Relaxed structures: Pm-3m MgAu(111) on R-3m PtCoO2(0001)

7 cells of MgAu(111) on 19 of PtCoO2(0001), with [2-31] along [8-1-70]; the film is strained by +0.8% and +0.8% in the plane and −0.2% along its normal. The learned potential PET-MAD placed the film on the substrate, for up to three pairs of terminations. DFT then relaxed up to 6 Å on each side of the interface, with the rest of the substrate held and the rest of the film rigid, and the same atoms of each slab alone.

The interface (Au49Co38Mg49O76Pt38), relaxed in r2SCAN+rVV10:
250
Lattice="-1.4077 -12.1909 0 9.8538 -7.3145 0 0 0 38.4" pbc="T T F"
Pt 7.042 -17.043 7.512
Pt 2.819 -14.604 7.512
Pt 5.635 -14.604 7.512
Pt 8.45 -14.604 7.512
Pt -1.404 -12.166 7.512
Pt 1.412 -12.166 7.512
Pt 4.227 -12.166 7.512
Pt 7.042 -12.166 7.512
Pt 0.004 -9.728 7.512
Pt 2.819 -9.728 7.512
Pt 5.635 -9.728 7.512
Pt 8.45 -9.728 7.512
Pt 1.412 -7.29 7.512
Pt 4.227 -7.29 7.512
Pt 7.042 -7.29 7.512
Pt 0.004 -4.852 7.512
Pt 2.819 -4.852 7.512
Pt 5.635 -4.852 7.512
Pt 1.412 -2.414 7.512
O 7.04 -17.064 9.618
O 2.817 -14.626 9.618
O 5.633 -14.626 9.618
O 8.448 -14.626 9.618
O -1.406 -12.188 9.618
O 1.41 -12.188 9.618
O 4.225 -12.188 9.618
O 7.04 -12.188 9.618
O 0.002 -9.75 9.618
O 2.817 -9.75 9.618
O 5.633 -9.75 9.618
O 8.448 -9.75 9.618
O 1.41 -7.312 9.618
O 4.225 -7.312 9.618
O 7.04 -7.312 9.618
O 0.002 -4.873 9.618
O 2.817 -4.873 9.618
O 5.633 -4.873 9.618
O 1.41 -2.435 9.618
Co 5.632 -16.252 10.554
Co 8.447 -16.252 10.554
Co 1.409 -13.814 10.554
Co 4.224 -13.814 10.554
Co 7.04 -13.814 10.554
Co 0.001 -11.376 10.554
Co 2.817 -11.376 10.554
Co 5.632 -11.376 10.554
Co 8.447 -11.376 10.554
Co 1.409 -8.938 10.554
Co 4.224 -8.938 10.554
Co 7.04 -8.938 10.554
Co 0.001 -6.5 10.554
Co 2.817 -6.5 10.554
Co 5.632 -6.5 10.554
Co 8.447 -6.5 10.554
Co 1.409 -4.061 10.554
Co 4.224 -4.061 10.554
Co 0.001 -1.623 10.554
O 8.448 -17.878 11.515
O 4.225 -15.44 11.515
O 7.04 -15.44 11.515
O 0.002 -13.001 11.515
O 2.817 -13.002 11.515
O 5.632 -13.002 11.515
O 8.448 -13.002 11.515
O 1.409 -10.563 11.515
O 4.225 -10.563 11.515
O 7.04 -10.563 11.515
O 0.002 -8.125 11.515
O 2.817 -8.125 11.515
O 5.632 -8.125 11.515
O 8.448 -8.125 11.515
O 1.409 -5.687 11.515
O 4.225 -5.687 11.515
O 7.04 -5.687 11.515
O 0.002 -3.249 11.515
O 2.817 -3.249 11.515
Pt 8.455 -17.856 13.507
Pt 4.222 -15.44 13.514
Pt 7.026 -15.448 13.504
Pt 0.003 -12.999 13.505
Pt 2.814 -13.004 13.507
Pt 5.644 -13.016 13.507
Pt 8.447 -12.985 13.505
Pt 1.412 -10.575 13.519
Pt 4.227 -10.561 13.504
Pt 7.03 -10.564 13.513
Pt 0.013 -8.133 13.505
Pt 2.82 -8.126 13.514
Pt 5.638 -8.124 13.511
Pt 8.443 -8.12 13.502
Pt 1.393 -5.691 13.516
Pt 4.218 -5.689 13.513
Pt 7.039 -5.689 13.516
Pt 2.813 -3.259 13.511
Pt -0.003 -3.246 13.512
O 8.463 -17.834 15.498
O 7.015 -15.452 15.491
O 4.224 -15.434 15.512
O 0.011 -12.993 15.492
O 2.811 -13.009 15.497
O 5.658 -13.031 15.499
O 8.445 -12.97 15.494
O 1.412 -10.588 15.525
O 4.231 -10.56 15.489
O 7.025 -10.565 15.513
O 0.022 -8.14 15.49
O 2.82 -8.13 15.51
O 5.643 -8.122 15.506
O 8.438 -8.114 15.485
O 1.373 -5.695 15.516
O 4.214 -5.691 15.507
O 7.041 -5.687 15.518
O 2.805 -3.269 15.504
O -0.01 -3.248 15.507
Co 8.448 -14.626 16.379
Co -1.402 -12.17 16.388
Co 4.234 -12.2 16.394
Co 7.05 -17.044 16.477
Co 2.809 -14.634 16.467
Co 5.636 -14.639 16.497
Co 1.418 -12.208 16.5
Co 7.044 -12.199 16.48
Co 2.826 -9.774 16.468
Co 0.016 -9.739 16.497
Co 5.618 -9.743 16.47
Co 8.45 -9.729 16.456
Co 1.399 -7.321 16.476
Co 4.231 -7.311 16.47
Co 7.041 -7.317 16.475
Co -0.022 -4.869 16.501
Co 2.795 -4.9 16.466
Co 5.612 -4.867 16.468
Co 1.391 -2.428 16.455
O 4.221 -13.796 17.444
O -0.008 -11.381 17.442
O 0.004 -1.554 17.441
O 5.621 -16.288 17.486
O 8.455 -16.19 17.456
O 1.397 -13.872 17.492
O 7.086 -13.842 17.457
O 2.869 -11.423 17.465
O 5.632 -11.376 17.528
O 8.409 -11.333 17.489
O 1.456 -8.933 17.492
O 4.206 -8.929 17.468
O 7.035 -8.949 17.462
O 2.816 -6.555 17.489
O -0.049 -6.525 17.458
O 5.655 -6.483 17.476
O 8.452 -6.483 17.534
O 1.396 -4.058 17.451
O 4.167 -4.051 17.473
Mg 2.65 -3.333 18.719
Mg 8.442 -14.575 18.827
Mg 4.18 -12.419 18.844
Mg -1.204 -12.002 18.827
Mg 7.151 -10.406 18.769
Mg 2.869 -8.211 18.755
Mg 6.901 -5.618 18.783
Au 7.717 -17.052 20.333
Au 3.34 -15.542 20.344
Au 2.291 -10.983 20.287
Au 5.671 -7.939 20.268
Au 1.22 -6.505 20.276
Au 0.245 -2.038 20.321
Au 6.631 -12.537 20.361
Mg 5.901 -15.069 20.916
Mg 9.272 -11.9 20.866
Mg 0.445 -9.073 20.91
Mg 3.87 -5.896 20.864
Mg 1.469 -13.521 20.983
Mg 4.846 -10.432 21.09
Mg 8.226 -7.411 21.144
Au 3.035 -8.425 21.643
Au 2.025 -3.953 21.582
Au 8.458 -14.445 21.707
Au 4.08 -13.042 21.734
Au -0.361 -11.613 21.703
Au 7.479 -9.964 21.661
Au 6.434 -5.362 21.69
Mg 7.689 -16.973 22.944
Mg 3.245 -15.577 22.93
Mg 2.257 -11.023 22.905
Mg 5.672 -7.92 22.904
Mg 1.262 -6.484 22.893
Mg 0.259 -1.996 22.925
Mg 6.699 -12.444 22.957
Au 3.871 -5.936 23.741
Au 5.876 -14.99 23.771
Au 1.458 -13.581 23.777
Au 9.303 -11.851 23.755
Au 4.877 -10.464 23.824
Au 0.456 -9.032 23.753
Au 8.29 -7.319 23.846
Mg 8.494 -14.406 24.694
Mg 4.07 -13.012 24.694
Mg -0.354 -11.619 24.694
Mg 7.489 -9.878 24.694
Mg 3.065 -8.484 24.694
Mg 6.483 -5.349 24.694
Mg 2.059 -3.956 24.694
Au 7.69 -16.96 25.631
Au 3.266 -15.567 25.631
Au 6.684 -12.432 25.631
Au 2.26 -11.039 25.631
Au 5.679 -7.904 25.631
Au 1.255 -6.511 25.631
Au 0.249 -1.982 25.631
Mg 5.884 -14.985 26.605
Mg 1.46 -13.592 26.605
Mg 9.303 -11.85 26.605
Mg 4.878 -10.457 26.605
Mg 0.454 -9.064 26.605
Mg 8.297 -7.322 26.605
Mg 3.873 -5.929 26.605
Au 8.499 -14.405 27.49
Au 4.074 -13.011 27.49
Au -0.35 -11.618 27.49
Au 7.493 -9.877 27.49
Au 3.069 -8.483 27.49
Au 6.488 -5.348 27.49
Au 2.064 -3.955 27.49
Mg 7.696 -16.957 28.361
Mg 3.272 -15.564 28.361
Mg 6.69 -12.429 28.361
Mg 2.266 -11.036 28.361
Mg 5.685 -7.901 28.361
Mg 1.261 -6.508 28.361
Mg 0.255 -1.98 28.361
Au 5.887 -14.984 29.513
Au 1.463 -13.591 29.513
Au 9.306 -11.849 29.513
Au 4.882 -10.456 29.513
Au 0.458 -9.063 29.513
Au 8.301 -7.321 29.513
Au 3.877 -5.928 29.513
Mg 8.502 -14.404 30.34
Mg 4.078 -13.01 30.34
Mg -0.346 -11.617 30.34
Mg 7.497 -9.876 30.34
Mg 3.072 -8.482 30.34
Mg 6.491 -5.348 30.34
Mg 2.067 -3.954 30.34
Au 7.696 -16.959 30.951
Au 3.272 -15.566 30.951
Au 6.69 -12.431 30.951
Au 2.266 -11.038 30.951
Au 5.685 -7.903 30.951
Au 1.261 -6.51 30.951
Au 0.255 -1.982 30.951
